Relaxed structures from a DFT study of one Pt atom on free-standing monolayer 1H-MoS2 with two S vacancies, one in each face and as close as they can be

They can include metastable forms and reference structures, such as a clean host or a free molecule. Learned potentials proposed many of the starting structures, and made any amorphous part.

A slab (Mo27PtS52), relaxed in r2SCAN+rVV10:
80
Lattice="14.2758 8.2421 0 -14.2758 8.2421 0 0 0 17" pbc="T T F"
S -1.542 2.68 6.746
S 1.54 2.68 6.746
S -4.748 2.764 6.727
S 4.746 2.764 6.727
S -9.55 5.536 6.738
S -6.353 5.52 6.725
S -3.164 5.495 6.727
S -0.001 5.481 6.738
S 3.162 5.495 6.727
S 6.35 5.52 6.725
S 9.547 5.536 6.738
S -11.205 8.271 6.746
S -7.957 8.268 6.727
S -4.76 8.265 6.724
S -1.586 8.258 6.725
S 1.583 8.258 6.725
S 4.758 8.265 6.724
S 7.954 8.268 6.727
S 11.203 8.271 6.746
S -6.341 11.017 6.725
S -3.159 11.032 6.726
S -0.001 11.025 6.726
S 3.157 11.032 6.726
S 6.339 11.017 6.725
S -1.533 13.843 6.745
S 1.53 13.843 6.745
Mo -1.507 0.892 8.327
Mo 1.505 0.892 8.327
Mo -0.001 3.64 8.305
Mo -6.345 3.685 8.28
Mo -3.161 3.661 8.286
Mo 3.159 3.661 8.286
Mo 6.343 3.686 8.28
Mo -7.945 6.439 8.282
Mo -4.756 6.427 8.278
Mo -1.585 6.42 8.282
Mo 1.583 6.42 8.282
Mo 4.754 6.427 8.278
Mo 7.943 6.439 8.282
Mo -11.144 6.456 8.305
Mo 11.142 6.456 8.305
Mo -9.547 9.183 8.286
Mo -6.354 9.181 8.278
Mo -3.17 9.187 8.277
Mo -0.001 9.182 8.279
Mo 3.167 9.187 8.277
Mo 6.351 9.181 8.278
Mo 9.544 9.183 8.286
Mo -4.749 11.937 8.282
Mo 4.747 11.937 8.282
Mo -1.572 11.951 8.285
Mo 1.569 11.951 8.285
Mo -0.001 14.767 8.326
S -4.758 2.769 9.837
S 4.755 2.769 9.837
S -9.532 5.525 9.842
S -6.349 5.52 9.833
S -3.171 5.502 9.836
S -0.001 5.502 9.842
S 3.168 5.502 9.836
S 6.346 5.52 9.833
S 9.53 5.525 9.842
S -7.947 8.27 9.836
S -4.76 8.265 9.829
S -1.588 8.262 9.833
S 1.585 8.262 9.833
S 4.757 8.265 9.829
S 7.945 8.27 9.836
S -6.343 11.014 9.833
S -3.162 11.023 9.835
S -0.001 11.015 9.836
S 3.159 11.023 9.835
S 6.34 11.014 9.833
S -1.571 2.703 9.859
S 1.569 2.703 9.859
S -11.171 8.284 9.859
S 11.168 8.284 9.859
S -1.538 13.806 9.858
S 1.535 13.806 9.858
Pt -0.001 0.019 10.276
